Relaxed structures: In2Se3-tet on ZrSSe

In the stack, the two sheets are strained by up to about 3% to share a cell.

The stack (In14S9Se30Zr9), relaxed in r2SCAN+rVV10:
62
Lattice="10.9418 0 0 -5.4709 9.4759 0 0 0 27.1838" pbc="T T F"
S 0.003 2.101 6.961
S 3.653 2.103 6.961
S 7.292 2.106 6.961
S -1.83 5.261 6.956
S 1.828 5.265 6.955
S 5.47 5.262 6.962
S -3.649 8.422 6.966
S -0.001 8.43 6.958
S 3.649 8.428 6.964
Zr 0.002 0 8.396
Zr 7.294 0.004 8.393
Zr -1.821 3.156 8.388
Zr 1.83 3.158 8.385
Zr 5.471 3.158 8.398
Zr -0.002 6.317 8.373
Zr 3.646 6.322 8.389
Zr 7.291 6.314 8.391
Zr -1.823 9.473 8.394
Se 0.007 4.212 10.022
Se 3.648 4.222 10.046
Se -1.828 7.36 10.038
Se 1.812 7.374 10.033
Se 1.829 1.056 10.054
Se 5.466 1.052 10.06
Se 9.121 1.053 10.055
Se 7.3 4.204 10.052
Se 5.468 7.37 10.057
Se 0.31 0.171 13.483
Se 7.343 1.528 13.485
Se 3.433 2.869 13.492
Se -0.481 4.232 13.521
Se 6.56 5.588 13.492
Se 2.665 6.93 13.506
Se -1.247 8.301 13.499
In 5.004 1.074 14.681
In 1.092 2.419 14.685
In 8.114 3.779 14.685
In 4.22 5.123 14.683
In 0.313 6.495 14.683
In -3.601 7.845 14.677
In 3.439 9.199 14.675
Se 5.002 1.075 17.198
Se 1.092 2.424 17.2
Se 8.123 3.78 17.202
Se 4.218 5.131 17.2
Se 0.31 6.488 17.2
Se -3.597 7.844 17.195
Se 3.435 9.195 17.194
In 5.78 3.328 18.848
In 5 7.392 18.849
In 2.657 0.621 18.854
In 9.687 1.974 18.854
In 1.872 4.683 18.855
In -2.035 6.036 18.852
In 1.092 8.743 18.854
Se 0.312 0.17 20.125
Se 7.344 1.522 20.126
Se 3.435 2.879 20.125
Se -0.474 4.229 20.125
Se 6.562 5.587 20.123
Se 2.656 6.939 20.125
Se -1.253 8.292 20.126
